Relaxed point defects in Hg2InAgTe4 (I-4)

Each is one defect in a periodic cell, named by the atoms that it adds and removes. Nearby atoms may have rearranged, and its site needn't be the most stable one. Unless it was free, the lattice is the bulk crystal's, which may come from another functional.

Ag in place of one Te atom (Ag7Hg12In6Te23, charge +3), relaxed in r2SCAN+rVV10:
48
Lattice="3.2386 -9.7158 -6.4954 3.2386 9.7158 -6.4954 9.7158 -3.2386 6.4954" pbc="T T T"
Hg 6.445 -3.311 -9.993
Ag 6.026 -0.541 -9.263
Hg 6.107 3.625 -9.316
Ag 9.913 -0.382 -9.216
Te 4.823 -4.838 -8.229
Te 4.792 1.623 -7.963
Te 8.08 -1.814 -7.924
In 7.011 -5.973 -7.003
Hg 3.336 -3.058 -6.545
In 6.618 0.068 -6.374
Hg 10.172 -3.423 -6.23
Te 14.403 -4.859 -5.031
Te 4.97 4.829 -4.911
Te 8.146 -4.782 -4.8
Te 4.939 -1.56 -4.841
Te 8.104 1.77 -4.788
Te 11.44 -1.493 -4.747
Hg 3.232 0.093 -3.375
Hg 9.758 -6.524 -3.257
Ag 6.476 -3.191 -3.327
Ag 13.014 -3.165 -3.257
Hg 9.62 0.043 -3.195
Ag 6.399 3.227 -3.185
Te 1.702 -1.701 -1.8
Te 11.392 1.74 -1.808
Te 8.102 4.879 -1.803
Te 11.337 -11.211 -1.734
Te 11.39 -4.797 -1.739
Te 8.067 -1.691 -1.682
Te 8.088 -8.088 -1.646
Te 4.958 -4.742 -1.644
Te 4.911 1.545 -1.638
Hg 12.622 6.091 -0.544
In 9.594 3.144 -0.205
In 9.745 -3.256 -0.082
In 9.726 -9.684 -0.014
Hg 6.526 -6.429 0.023
In 3.284 -3.175 -0.014
Hg 6.597 -0.067 0.063
Hg 12.703 0.244 0.119
Te 11.433 -8.064 1.511
Te 8.174 -4.816 1.632
Te 11.251 -1.592 1.598
Te 4.714 -1.447 1.634
Te 8.177 1.612 1.628
Ag 9.818 -6.482 3.058
Hg 6.478 -3.093 3.067
Ag 9.754 0.019 3.194

Ag in place of one Te atom (Ag7Hg12In6Te23, charge -1), relaxed in r2SCAN+rVV10:
48
Lattice="3.2386 -9.7158 -6.4954 3.2386 9.7158 -6.4954 9.7158 -3.2386 6.4954" pbc="T T T"
Hg 7.665 1.856 -9.901
Hg 6.459 -3.234 -9.655
Ag 9.769 0.005 -9.505
Te 4.992 1.783 -8.223
Te 4.822 -4.837 -8.051
Te 8.073 -1.578 -8.037
In 6.343 0.065 -6.494
In 6.122 -6.833 -6.407
Hg 9.598 -3.301 -6.348
In 12.95 0.198 -6.257
Ag 5.549 -9.382 -5.672
Te 7.828 -4.932 -4.892
Te 8.089 1.642 -4.909
Te 4.817 4.914 -4.885
Te 4.864 -1.668 -4.848
Te 11.358 -1.642 -4.806
Te 14.435 -4.817 -4.743
Ag 6.586 3.391 -3.439
Hg 9.627 -6.324 -3.292
Hg 3.437 0.184 -3.317
Hg 9.709 0.045 -3.231
Ag 6.382 -3.313 -3.142
Ag 12.976 -3.096 -3.053
Te 4.638 -4.946 -1.785
Te 4.963 1.923 -1.761
Te 8.021 -1.634 -1.669
Te 11.363 1.776 -1.677
Te 11.315 -11.037 -1.602
Te 11.311 -4.767 -1.61
Te 1.692 -1.442 -1.587
Te 8.036 4.924 -1.647
Te 8.123 -8.025 -1.55
Hg 12.537 6.351 -0.181
Hg 12.929 -0.04 -0.091
Hg 6.443 0.181 -0.148
Hg 6.38 -6.265 -0.042
In 3.253 -3.274 -0.037
In 9.669 -3.167 0.018
In 9.672 3.285 -0.025
Hg 12.753 -6.552 0.088
Te 4.721 -1.421 1.576
Te 8.084 1.678 1.645
Te 8.075 -4.759 1.722
Te 11.266 -1.541 1.664
Te 11.491 -8.228 1.953
Ag 9.825 -6.381 3.197
Ag 9.758 0.157 3.223
Hg 6.437 -3.049 3.34

Ag in place of one Te atom (Ag7Hg12In6Te23, charge -3), relaxed in r2SCAN+rVV10:
48
Lattice="3.2386 -9.7158 -6.4954 3.2386 9.7158 -6.4954 9.7158 -3.2386 6.4954" pbc="T T T"
Hg 6.213 -3.146 -9.948
Ag 6.76 0.048 -9.942
Ag 9.622 -0.125 -9.523
Te 4.776 -4.815 -8.222
Te 5.04 1.78 -8.217
Te 7.975 -1.743 -7.979
In 6.363 0.049 -6.462
In 5.988 -6.721 -6.363
Hg 9.925 -3.353 -6.264
Hg 3.987 -8.928 -6.075
Te 14.517 -4.688 -5.193
Te 7.942 -4.839 -5.003
Te 4.823 -1.658 -4.856
Te 8.061 1.663 -4.879
Te 4.812 4.916 -4.911
Te 11.5 -1.538 -4.807
Hg 5.14 -7.324 -3.641
Ag 6.374 3.248 -3.353
Hg 9.557 -6.353 -3.302
Hg 9.684 -0.005 -3.254
Ag 6.403 -3.335 -3.234
Ag 13.202 -3.196 -3.22
Hg 3.204 -0.09 -3.154
Te 4.655 -4.889 -1.761
Te 11.339 -4.731 -1.734
Te 7.98 -1.644 -1.668
Te 11.335 1.705 -1.709
Te 4.741 1.774 -1.675
Te 8.023 4.807 -1.748
Te 8.055 -8.104 -1.603
Te 1.408 -1.559 -1.592
Te 11.387 -11.332 -1.536
Hg 6.4 -6.259 -0.059
In 3.163 -3.173 -0.13
Hg 12.907 -0.054 -0.057
Hg 6.324 0.099 -0.066
In 9.849 -9.568 0.008
Hg 12.778 -6.531 -0.022
In 9.686 -3.194 -0.038
In 9.622 3.21 -0.024
Te 4.697 -1.537 1.648
Te 8.022 1.612 1.648
Te 8.137 -4.828 1.675
Te 11.257 -1.599 1.663
Te 11.558 -8.284 1.803
Ag 9.866 -6.533 3.112
Hg 6.463 -3.085 3.292
Ag 9.613 0.007 3.272

Ag in place of one Te atom (Ag7Hg12In6Te23, charge -2, atomic moments summing to 0.6 μB), relaxed in r2SCAN+rVV10:
48
Lattice="3.2386 -9.7158 -6.4954 3.2386 9.7158 -6.4954 9.7158 -3.2386 6.4954" pbc="T T T"
Ag 6.736 0.08 -10.018
Hg 6.249 -3.183 -9.916
Ag 9.621 -0.081 -9.543
Te 4.742 -4.819 -8.196
Te 5.038 1.77 -8.245
Te 7.98 -1.696 -8.017
In 6.03 -6.739 -6.475
In 6.349 0.06 -6.467
Hg 4.088 -8.875 -6.251
Hg 9.802 -3.4 -6.277
Te 14.58 -4.679 -5.152
Te 7.846 -4.921 -4.947
Te 4.82 -1.675 -4.878
Te 8.056 1.661 -4.879
Te 4.845 4.914 -4.895
Te 11.431 -1.612 -4.807
Hg 5.068 -7.3 -3.618
Hg 9.578 -6.397 -3.29
Hg 9.672 -0.016 -3.264
Ag 6.413 3.26 -3.34
Ag 6.382 -3.295 -3.202
Ag 13.177 -3.21 -3.219
Hg 3.216 -0.088 -3.194
Te 4.651 -4.876 -1.746
Te 11.326 -4.744 -1.736
Te 7.983 -1.64 -1.659
Te 11.338 1.704 -1.725
Te 4.78 1.753 -1.686
Te 8.03 4.821 -1.717
Te 8.05 -8.105 -1.58
Te 1.444 -1.551 -1.584
Te 11.385 -11.309 -1.51
In 3.19 -3.156 -0.096
Hg 12.926 -0.011 -0.059
Hg 12.714 -6.535 0.011
Hg 6.395 -6.253 -0.05
In 9.687 -3.195 -0.036
Hg 6.354 0.095 -0.034
In 9.661 3.229 -0.042
In 9.8 -9.599 0.056
Te 11.282 -1.594 1.642
Te 8.071 1.634 1.645
Te 8.137 -4.819 1.685
Te 4.721 -1.52 1.675
Te 11.525 -8.298 1.836
Ag 9.85 -6.519 3.13
Hg 6.485 -3.097 3.308
Ag 9.63 -0.018 3.262

Ag in place of one In atom (Ag7Hg12In5Te24, charge -2), relaxed in r2SCAN+rVV10:
48
Lattice="3.2386 -9.7158 -6.4954 3.2386 9.7158 -6.4954 9.7158 -3.2386 6.4954" pbc="T T T"
Hg 6.476 0.001 -12.943
Ag 9.717 -0.04 -9.762
Hg 6.58 -3.207 -9.682
Hg 6.363 3.202 -9.662
Te 4.831 -4.879 -8.152
Te 8.088 -1.505 -8.139
Te 4.847 1.491 -8.133
Hg 9.661 -3.154 -6.597
Hg 3.322 3.185 -6.582
In 6.462 -6.464 -6.502
Ag 6.466 -0.007 -6.504
In 12.918 -0.006 -6.497
In 6.484 6.443 -6.499
Hg 3.29 -3.18 -6.394
Hg 9.64 3.198 -6.381
Te 8.069 -4.831 -4.868
Te 4.965 -1.615 -4.863
Te 11.336 -1.632 -4.854
Te 7.976 1.598 -4.873
Te 4.895 -8.084 -4.82
Te 14.531 -4.861 -4.809
Te 4.9 4.819 -4.848
Ag 6.452 -3.249 -3.257
Ag 12.931 -3.203 -3.261
Hg 3.271 -0.106 -3.304
Hg 9.679 0.118 -3.305
Hg 9.689 -6.466 -3.22
Ag 6.504 3.219 -3.248
Hg 9.719 6.453 -3.243
Te 4.878 -4.848 -1.651
Te 8.105 -1.666 -1.689
Te 4.844 1.656 -1.663
Te 11.347 -11.295 -1.643
Te 8.043 -8.136 -1.648
Te 11.36 -4.819 -1.644
Te 1.588 -1.671 -1.624
Te 11.361 1.664 -1.631
Te 8.077 4.809 -1.636
In 9.743 -3.203 -0.004
Hg 6.496 0 -0.039
In 9.735 3.251 -0.001
Te 11.284 -8.093 1.621
Te 8.166 -4.86 1.633
Te 4.843 -1.615 1.625
Te 8.135 1.615 1.647
Te 11.328 -1.592 1.659
Ag 9.723 -6.488 3.242
Ag 9.72 -0.001 3.246

Ag in place of one In atom (Ag7Hg12In5Te24, charge -1, atomic moments summing to 0.7 μB), relaxed in r2SCAN+rVV10:
48
Lattice="3.2386 -9.7158 -6.4954 3.2386 9.7158 -6.4954 9.7158 -3.2386 6.4954" pbc="T T T"
Hg 6.483 0.012 -12.95
Hg 6.563 -3.21 -9.663
Hg 6.372 3.199 -9.675
Te 4.826 -4.882 -8.153
Te 8.097 -1.482 -8.152
Te 4.844 1.468 -8.156
Hg 9.66 -3.162 -6.565
Hg 3.311 3.167 -6.565
In 6.464 -6.462 -6.507
Ag 6.471 0.001 -6.499
In 12.93 0.004 -6.507
In 6.482 6.453 -6.5
Hg 3.291 -3.182 -6.391
Hg 9.659 3.218 -6.397
Te 8.061 -4.826 -4.867
Te 4.962 -1.605 -4.87
Te 7.995 1.602 -4.88
Te 4.9 -8.082 -4.826
Te 14.539 -4.867 -4.825
Te 11.335 -1.618 -4.85
Te 4.898 4.812 -4.845
Ag 6.49 -9.74 -3.285
Ag 6.444 -3.249 -3.253
Ag 12.926 -3.224 -3.286
Hg 3.264 -0.104 -3.277
Hg 9.677 0.109 -3.267
Ag 6.502 3.224 -3.253
Hg 9.692 -6.462 -3.214
Hg 9.723 6.46 -3.243
Te 8.093 -1.668 -1.686
Te 4.85 1.658 -1.669
Te 11.349 -11.295 -1.645
Te 8.04 -8.132 -1.645
Te 4.866 -4.849 -1.65
Te 11.364 -4.823 -1.646
Te 1.58 -1.676 -1.623
Te 11.375 1.662 -1.63
Te 8.072 4.809 -1.642
In 9.741 -3.211 -0.011
Hg 6.494 0.006 -0.04
In 9.725 3.233 0.014
Te 11.287 -8.095 1.631
Te 8.164 -4.858 1.641
Te 4.84 -1.616 1.63
Te 11.33 -1.603 1.658
Te 8.125 1.604 1.655
Ag 9.723 -6.487 3.232
Ag 9.725 -0.004 3.242

Hg in place of one Te atom (Ag6Hg13In6Te23, charge -2), relaxed in r2SCAN+rVV10:
48
Lattice="3.2386 -9.7158 -6.4954 3.2386 9.7158 -6.4954 9.7158 -3.2386 6.4954" pbc="T T T"
Hg 7.814 1.04 -10.292
Hg 6.126 -3.155 -9.929
Hg 6.576 3.373 -9.492
Ag 10.03 -0.393 -9.305
Te 4.919 -4.941 -8.169
Te 7.988 -1.747 -8.119
Te 4.726 1.614 -8.114
In 6.453 0.015 -6.564
In 6.405 6.517 -6.519
Hg 9.739 3.203 -6.442
Hg 9.667 -3.297 -6.334
In 5.775 -6.92 -6.058
Te 14.573 -4.664 -5.166
Te 7.903 -4.999 -5.041
Te 4.894 -1.657 -4.932
Te 4.83 4.902 -4.851
Te 11.386 -1.606 -4.845
Te 8.007 1.624 -4.849
Hg 9.67 -6.302 -3.397
Ag 6.564 -3.275 -3.419
Ag 12.918 3.072 -3.392
Ag 13.017 -3.313 -3.342
Ag 6.361 3.213 -3.269
Hg 3.4 -0.04 -3.175
Hg 9.694 -0.014 -3.237
Hg 9.652 6.56 -3.197
Te 1.627 -1.821 -1.863
Te 11.333 -4.783 -1.681
Te 8.026 -1.671 -1.67
Te 7.983 4.821 -1.704
Te 11.399 -11.379 -1.611
Te 8.165 -8.079 -1.633
Te 11.28 1.684 -1.64
Te 4.682 1.825 -1.587
Te 5.016 -4.685 -1.54
Hg 12.988 -6.541 -0.161
Hg 6.417 0.192 -0.182
In 9.772 -9.764 -0.044
In 9.702 -3.21 0.003
Hg 0.774 0.335 0.034
In 9.624 3.298 0.014
Hg 12.831 0.015 0.086
Te 11.42 -8.195 1.619
Te 4.81 -1.534 1.56
Te 8.099 1.591 1.639
Te 8.126 -4.846 1.686
Te 11.257 -1.653 1.74
Ag 9.669 0.043 3.301

Hg in place of one Te atom (Ag6Hg13In6Te23, charge -4), loosely relaxed in r2SCAN+rVV10:
48
Lattice="3.2386 -9.7158 -6.4954 3.2386 9.7158 -6.4954 9.7158 -3.2386 6.4954" pbc="T T T"
Hg 7.468 1.096 -10.037
Hg 6.17 -3.025 -9.897
Ag 9.89 -0.087 -9.294
Te 4.867 -4.851 -8.186
Te 5.007 1.768 -8.172
Te 8.065 -1.73 -8.035
In 5.789 -7.163 -6.574
In 6.37 -0.038 -6.52
In 12.869 0.06 -6.513
In 6.31 6.559 -6.446
Hg 3.749 -9.182 -6.349
Hg 9.723 -3.374 -6.332
Hg 9.625 3.339 -6.3
Te 14.51 -4.641 -5.187
Te 7.943 -4.982 -5.001
Te 4.83 -1.823 -4.978
Te 11.376 -1.638 -4.805
Te 7.983 1.549 -4.791
Te 4.725 4.912 -4.809
Hg 4.81 -5.807 -4.247
Hg 9.707 -6.283 -3.368
Ag 13.075 2.995 -3.356
Ag 6.412 -3.412 -3.27
Ag 6.422 3.335 -3.33
Ag 13.17 -3.172 -3.221
Hg 3.396 -0.209 -3.193
Hg 9.679 -0.061 -3.18
Te 4.889 1.671 -1.757
Te 11.42 -4.761 -1.671
Te 1.504 -1.708 -1.724
Te 8.066 4.825 -1.699
Te 11.203 -11.295 -1.626
Te 8.096 -7.879 -1.553
Te 8.007 -1.766 -1.638
Te 11.31 1.641 -1.621
Te 4.739 -4.799 -1.417
Hg 12.647 -6.798 -0.079
Hg 6.432 0.045 -0.112
In 9.707 -3.287 0.018
Hg 12.894 -0.15 -0.006
In 9.618 3.211 0.05
Te 4.621 -1.385 1.616
Te 11.284 -1.708 1.746
Te 8.064 1.514 1.705
Te 11.416 -8.497 1.787
Te 8.2 -4.863 1.798
Hg 6.33 -3.082 3.164
Ag 9.693 -0.043 3.33

Hg in place of one Te atom (Ag6Hg13In6Te23, charge -1, atomic moments summing to 0.6 μB), loosely relaxed in r2SCAN+rVV10:
48
Lattice="3.2386 -9.7158 -6.4954 3.2386 9.7158 -6.4954 9.7158 -3.2386 6.4954" pbc="T T T"
Hg 6.156 -3.133 -9.913
Ag 10.013 -0.4 -9.317
Hg 6.148 3.411 -9.281
Te 4.883 -4.977 -8.231
Te 7.997 -1.754 -8.117
Te 4.614 1.464 -8.054
Hg 4.053 -8.982 -6.494
In 12.948 -0.056 -6.486
In 6.476 -0.024 -6.532
Hg 9.709 3.227 -6.465
In 6.392 6.543 -6.502
In 6.044 -6.947 -6.398
Hg 9.625 -3.363 -6.349
Te 14.735 -4.586 -5.181
Te 7.85 -5.066 -5.002
Te 4.901 -1.708 -4.914
Te 8.028 1.609 -4.857
Te 11.328 -1.657 -4.827
Te 4.846 4.901 -4.834
Hg 4.897 -8.193 -3.668
Hg 9.658 -6.407 -3.403
Ag 12.987 -3.413 -3.417
Ag 6.517 -3.342 -3.367
Ag 12.957 3.128 -3.338
Ag 6.446 3.265 -3.31
Hg 3.306 -0.14 -3.202
Hg 9.674 -0.043 -3.201
Hg 9.63 6.528 -3.24
Te 11.317 -4.853 -1.709
Te 1.516 -1.701 -1.7
Te 8.018 -1.738 -1.676
Te 4.813 1.711 -1.73
Te 11.305 1.663 -1.659
Te 8.015 4.821 -1.668
Te 11.308 -11.366 -1.606
Te 8.142 -8.093 -1.608
Te 4.882 -4.752 -1.585
Hg 13.028 -6.538 -0.17
Hg 6.498 0.155 -0.143
In 9.715 -3.258 -0.01
In 9.753 3.365 0.013
Hg 12.825 0.046 0.132
Te 11.395 -8.16 1.606
Te 4.817 -1.513 1.553
Te 8.175 1.636 1.6
Te 8.119 -4.869 1.678
Te 11.25 -1.681 1.728
Ag 9.616 -0.027 3.275

Hg in place of one Te atom (Ag6Hg13In6Te23, charge -3, atomic moments summing to 0.6 μB), relaxed in r2SCAN+rVV10:
48
Lattice="3.2386 -9.7158 -6.4954 3.2386 9.7158 -6.4954 9.7158 -3.2386 6.4954" pbc="T T T"
Hg 7.403 1.012 -10.118
Hg 6.28 -3.071 -9.883
Ag 9.873 -0.163 -9.344
Te 4.792 -4.828 -8.241
Te 5 1.741 -8.196
Te 8.043 -1.71 -8.013
In 5.709 -7.052 -6.593
Hg 3.784 -9.186 -6.455
In 6.352 -0.016 -6.5
In 6.362 6.536 -6.444
Hg 9.697 -3.364 -6.306
Hg 9.655 3.283 -6.331
Te 14.571 -4.63 -5.103
Te 7.892 -5.023 -5.031
Te 4.832 -1.78 -4.917
Te 11.373 -1.63 -4.807
Te 7.973 1.571 -4.783
Te 4.773 4.874 -4.826
Hg 4.778 -5.905 -4.182
Hg 9.673 -6.318 -3.369
Ag 6.428 -3.428 -3.285
Ag 13.05 3.062 -3.324
Ag 6.389 3.272 -3.278
Ag 13.111 -3.175 -3.213
Hg 3.345 -0.138 -3.203
Hg 9.668 -0.049 -3.185
Hg 9.633 6.536 -3.229
Te 11.371 -4.77 -1.688
Te 1.531 -1.695 -1.68
Te 7.987 -1.742 -1.655
Te 4.785 1.711 -1.651
Te 8.03 4.803 -1.665
Te 11.262 -11.274 -1.624
Te 8.086 -7.967 -1.583
Te 11.332 1.64 -1.634
Te 4.788 -4.809 -1.445
Hg 6.419 0.054 -0.087
In 9.674 -9.657 0.015
Hg 12.709 -6.683 -0.046
In 9.685 -3.272 0.002
Hg 12.918 -0.14 -0.019
In 9.705 3.268 0.017
Te 8.093 1.598 1.63
Te 11.27 -1.683 1.711
Te 4.735 -1.494 1.667
Te 11.434 -8.399 1.793
Te 8.177 -4.876 1.771
Ag 9.653 -0.016 3.249

Hg in place of one In atom (Ag6Hg13In5Te24, charge -1), relaxed in r2SCAN+rVV10:
48
Lattice="3.2386 -9.7158 -6.4954 3.2386 9.7158 -6.4954 9.7158 -3.2386 6.4954" pbc="T T T"
Hg 6.476 0.006 -12.963
Hg 6.518 -3.229 -9.709
Hg 6.418 3.221 -9.697
Te 8.122 -1.556 -8.178
Te 4.804 1.547 -8.177
Te 4.826 -4.893 -8.148
In 6.467 -6.466 -6.5
Hg 9.681 -3.192 -6.549
Hg 6.471 0.007 -6.501
In 12.935 -0.003 -6.498
Hg 3.288 3.218 -6.535
In 6.479 6.459 -6.498
Hg 3.259 -3.207 -6.445
Hg 9.687 3.223 -6.435
Te 8.065 -4.838 -4.858
Te 11.35 -1.632 -4.855
Te 4.896 -8.094 -4.833
Te 14.534 -4.856 -4.829
Te 4.916 -1.658 -4.826
Te 8.039 1.648 -4.827
Te 4.901 4.83 -4.842
Ag 6.491 -9.731 -3.278
Ag 12.924 -3.239 -3.278
Hg 3.25 -0.058 -3.273
Hg 9.703 0.06 -3.271
Hg 9.698 -6.475 -3.231
Ag 6.475 -3.257 -3.242
Ag 6.481 3.234 -3.234
Hg 9.718 6.459 -3.24
Te 8.055 -8.141 -1.65
Te 8.093 -1.662 -1.674
Te 4.852 1.657 -1.656
Te 11.348 -11.295 -1.647
Te 4.876 -4.836 -1.649
Te 11.351 -4.819 -1.648
Te 1.588 -1.67 -1.634
Te 11.359 1.665 -1.638
Te 8.076 4.811 -1.639
In 9.733 -3.213 -0.004
Hg 6.491 0.008 -0.021
In 9.725 3.243 -0.001
Te 11.286 -8.09 1.635
Te 8.161 -4.862 1.641
Te 4.84 -1.614 1.63
Te 11.317 -1.595 1.656
Te 8.139 1.607 1.653
Ag 9.72 -6.485 3.242
Ag 9.718 -0.006 3.246

In in place of one Te atom (Ag6Hg12In7Te23, charge +3), relaxed in r2SCAN+rVV10:
48
Lattice="3.2386 -9.7158 -6.4954 3.2386 9.7158 -6.4954 9.7158 -3.2386 6.4954" pbc="T T T"
In 7.249 0.573 -10.334
Hg 6.45 -3.306 -9.875
Ag 9.862 -0.306 -9.357
Hg 6.11 3.583 -9.346
Te 4.808 -4.901 -8.182
Te 4.787 1.512 -8.069
Te 7.991 -1.722 -8.01
In 6.988 -6.035 -6.951
Hg 3.333 -3.102 -6.525
In 12.918 0.01 -6.502
Hg 9.984 -3.262 -6.367
In 6.5 0.033 -6.375
Hg 9.728 3.242 -6.427
Te 4.947 4.81 -4.852
Te 8.122 -4.768 -4.8
Te 14.456 -4.849 -4.84
Te 4.896 -1.606 -4.788
Te 11.39 -1.522 -4.752
Te 8.053 1.697 -4.791
Hg 9.735 -6.52 -3.29
Ag 6.452 -3.227 -3.272
Hg 3.152 0.044 -3.333
Ag 12.902 -3.225 -3.237
Hg 9.611 0.03 -3.163
Ag 6.407 3.189 -3.162
Te 11.3 -11.258 -1.706
Te 8.058 -8.087 -1.653
Te 11.338 -4.847 -1.677
Te 1.634 -1.73 -1.739
Te 11.368 1.706 -1.727
Te 8.07 4.835 -1.715
Te 4.927 -4.791 -1.619
Te 8.048 -1.712 -1.646
Te 4.886 1.506 -1.629
Hg 12.594 6.102 -0.429
In 9.671 3.208 -0.094
In 9.718 -3.272 -0.03
In 3.246 -3.224 0.013
Hg 12.85 0.133 0.044
Hg 6.626 -0.018 0.076
Te 11.383 -8.087 1.529
Te 11.269 -1.592 1.591
Te 4.746 -1.495 1.613
Te 8.142 -4.854 1.665
Te 8.211 1.609 1.678
Ag 9.766 -6.533 3.105
Hg 6.417 -3.185 3.133
Ag 9.749 -0.052 3.233

In in place of one Te atom (Ag6Hg12In7Te23, charge -1), loosely relaxed in r2SCAN+rVV10:
48
Lattice="3.2386 -9.7158 -6.4954 3.2386 9.7158 -6.4954 9.7158 -3.2386 6.4954" pbc="T T T"
Hg 6.223 -3.256 -9.837
Ag 9.855 -0.127 -9.431
Hg 6.783 2.836 -9.377
Te 7.942 -1.591 -8.2
Te 4.909 -5.006 -8.098
Te 4.642 1.557 -8.046
Hg 9.775 -3.096 -6.562
Hg 3.263 -3.376 -6.467
In 6.393 0.024 -6.494
In 6.585 -6.633 -6.404
Hg 3.581 -9.635 -6.326
Te 14.45 -4.82 -4.98
Te 8.125 -4.722 -4.954
Te 11.425 -1.565 -4.88
Te 8.1 1.615 -4.931
Te 4.852 4.921 -4.862
Te 4.885 -1.663 -4.849
In 5.034 -8.167 -4.672
Hg 9.722 -6.351 -3.371
Ag 6.528 3.288 -3.428
Ag 6.487 -3.275 -3.288
Ag 12.907 -3.303 -3.286
Hg 3.228 -0.054 -3.194
Hg 9.693 -0.034 -3.25
Te 1.476 -1.752 -1.819
Te 4.939 1.715 -1.825
Te 8.076 -1.705 -1.657
Te 11.295 1.695 -1.696
Te 8.026 4.863 -1.741
Te 11.365 -11.362 -1.607
Te 8.156 -8.019 -1.627
Te 11.374 -4.875 -1.597
Te 4.852 -4.702 -1.581
In 3.121 -3.13 -0.052
Hg 6.491 0.11 -0.139
In 9.828 -9.657 -0.017
Hg 6.483 -6.361 -0.005
In 9.741 -3.247 0.013
In 9.621 3.255 -0.05
Hg 12.833 0.085 0.072
Te 4.712 -1.425 1.558
Te 8.122 1.582 1.639
Te 8.109 -4.805 1.7
Te 11.257 -1.605 1.707
Te 11.516 -8.319 1.772
Ag 9.706 -6.651 3.019
Hg 6.389 -3.057 3.222
Ag 9.662 0.01 3.308

In in place of one Te atom (Ag6Hg12In7Te23, charge -3), loosely relaxed in r2SCAN+rVV10:
48
Lattice="3.2386 -9.7158 -6.4954 3.2386 9.7158 -6.4954 9.7158 -3.2386 6.4954" pbc="T T T"
Hg 6.308 -3.162 -9.877
Ag 10.051 -0.498 -9.399
Te 4.838 -4.867 -8.178
Te 4.952 1.721 -8.195
Te 8.033 -1.725 -8.038
In 6.436 0.051 -6.534
Hg 3.266 3.122 -6.46
Hg 3.365 -8.925 -6.322
In 6.186 -6.692 -6.344
Hg 9.778 -3.193 -6.293
Te 14.531 -4.728 -5.042
Te 7.995 -4.849 -4.931
Te 4.905 -1.653 -4.888
Te 8.116 1.631 -4.9
Te 4.867 4.915 -4.878
Te 11.492 -1.551 -4.796
In 5.379 -8.707 -4.53
Hg 3.664 -6.709 -3.888
Ag 6.513 3.281 -3.38
Hg 9.578 -6.432 -3.285
Hg 9.831 6.225 -3.251
Ag 6.443 -3.326 -3.22
Ag 13.107 -3.224 -3.201
Hg 3.279 -0.123 -3.158
Hg 9.697 -0.021 -3.226
Ag 13.028 3.168 -3.071
Te 11.155 -11.209 -1.767
Te 4.83 1.792 -1.79
Te 4.667 -4.794 -1.71
Te 11.303 -4.752 -1.728
Te 7.994 -8.085 -1.619
Te 8 -1.647 -1.647
Te 1.495 -1.546 -1.567
Te 11.297 1.631 -1.574
Te 8.019 4.815 -1.63
Hg 12.902 -6.461 -0.088
Hg 6.351 -6.259 -0.094
Hg 6.28 0.136 -0.095
In 9.729 -9.556 -0.01
In 9.697 -3.189 -0.017
In 3.201 -3.13 -0.045
In 9.649 3.246 0.063
Te 8.271 -5.011 1.601
Te 4.999 -1.756 1.631
Te 8.031 1.59 1.637
Te 11.329 -8.03 1.678
Te 11.262 -1.643 1.721
Ag 9.674 0.051 3.252

In in place of one Te atom (Ag6Hg12In7Te23, charge -2, atomic moments summing to 0.6 μB), relaxed in r2SCAN+rVV10:
48
Lattice="3.2386 -9.7158 -6.4954 3.2386 9.7158 -6.4954 9.7158 -3.2386 6.4954" pbc="T T T"
Hg 6.279 -3.227 -9.826
Hg 6.607 2.962 -9.746
Ag 9.896 -0.237 -9.52
Te 8.01 -1.633 -8.15
Te 4.887 -4.969 -8.137
Te 4.709 1.575 -8.077
Hg 3.264 -3.308 -6.533
Hg 9.764 -3.142 -6.47
In 6.438 0.033 -6.511
In 6.439 -6.686 -6.393
Hg 3.482 -9.303 -6.323
Te 8.073 -4.778 -4.951
Te 14.521 -4.792 -5.002
Te 4.921 -1.669 -4.868
Te 11.458 -1.569 -4.859
Te 8.108 1.622 -4.902
Te 4.874 4.911 -4.863
In 5.161 -8.273 -4.516
Ag 6.523 3.276 -3.384
Hg 9.652 -6.399 -3.334
Ag 6.482 -3.301 -3.254
Ag 12.974 -3.305 -3.287
Ag 12.981 3.167 -3.275
Hg 3.256 -0.094 -3.214
Hg 9.729 -0.031 -3.246
Te 4.908 1.707 -1.796
Te 11.285 -11.286 -1.665
Te 11.35 -4.844 -1.66
Te 8.071 -1.687 -1.661
Te 1.498 -1.634 -1.682
Te 8.035 4.836 -1.689
Te 8.072 -8.073 -1.65
Te 4.78 -4.754 -1.645
Te 11.305 1.683 -1.643
Hg 6.432 -6.353 -0.056
In 3.166 -3.144 -0.055
Hg 6.435 0.076 -0.104
In 9.776 -9.601 -0.024
In 9.738 -3.237 -0.01
In 9.644 3.261 0.008
Hg 12.881 0.028 0.077
Te 8.169 -4.892 1.644
Te 4.844 -1.593 1.598
Te 8.09 1.586 1.636
Te 11.398 -8.13 1.712
Te 11.258 -1.63 1.713
Hg 6.487 -3.246 3.23
Ag 9.669 0.022 3.278

In in place of one Ag atom (Ag5Hg12In7Te24, charge +2), loosely relaxed in r2SCAN+rVV10:
48
Lattice="3.2386 -9.7158 -6.4954 3.2386 9.7158 -6.4954 9.7158 -3.2386 6.4954" pbc="T T T"
Hg 6.386 -3.173 -9.618
Te 4.789 -4.923 -8.153
Te 8.106 -1.518 -8.154
Te 4.832 1.566 -8.208
Hg 3.252 -9.695 -6.495
In 6.46 -6.409 -6.486
In 6.401 0.005 -6.512
Hg 9.603 -3.165 -6.435
Te 4.921 -8.107 -4.872
Te 14.541 -4.849 -4.874
Te 4.922 -1.684 -4.854
Te 11.36 -1.632 -4.855
Te 4.855 4.878 -4.854
Te 8.078 -4.867 -4.825
Te 8.106 1.612 -4.849
Hg 3.19 -0.083 -3.366
Ag 6.472 -9.687 -3.262
Hg 3.241 -6.482 -3.296
Ag 6.488 -3.275 -3.257
Ag 12.945 -3.256 -3.297
Hg 9.705 -6.483 -3.165
In 6.476 3.241 -3.247
Hg 9.789 -0.056 -3.119
Te 4.872 -4.837 -1.679
Te 11.365 -4.798 -1.659
Te 8.061 -1.698 -1.661
Te 11.315 -11.326 -1.636
Te 8.047 -8.153 -1.634
Te 1.619 -1.66 -1.632
Te 4.843 1.61 -1.647
Te 11.405 1.676 -1.638
Te 8.099 4.865 -1.634
In 9.711 -9.707 0.002
Hg 12.92 -6.471 -0.004
Hg 6.546 -6.374 -0.038
In 3.309 -3.223 -0.035
In 9.729 -3.243 -0.006
Hg 12.926 -0.115 -0.037
Hg 6.591 -0.025 0.046
In 9.73 3.175 0.027
Te 11.291 -8.083 1.648
Te 4.806 -1.555 1.635
Te 8.182 -4.885 1.677
Te 11.264 -1.593 1.674
Te 8.131 1.615 1.7
Hg 6.517 -3.178 3.126
Ag 9.769 -6.474 3.255
Ag 9.666 -0.033 3.274
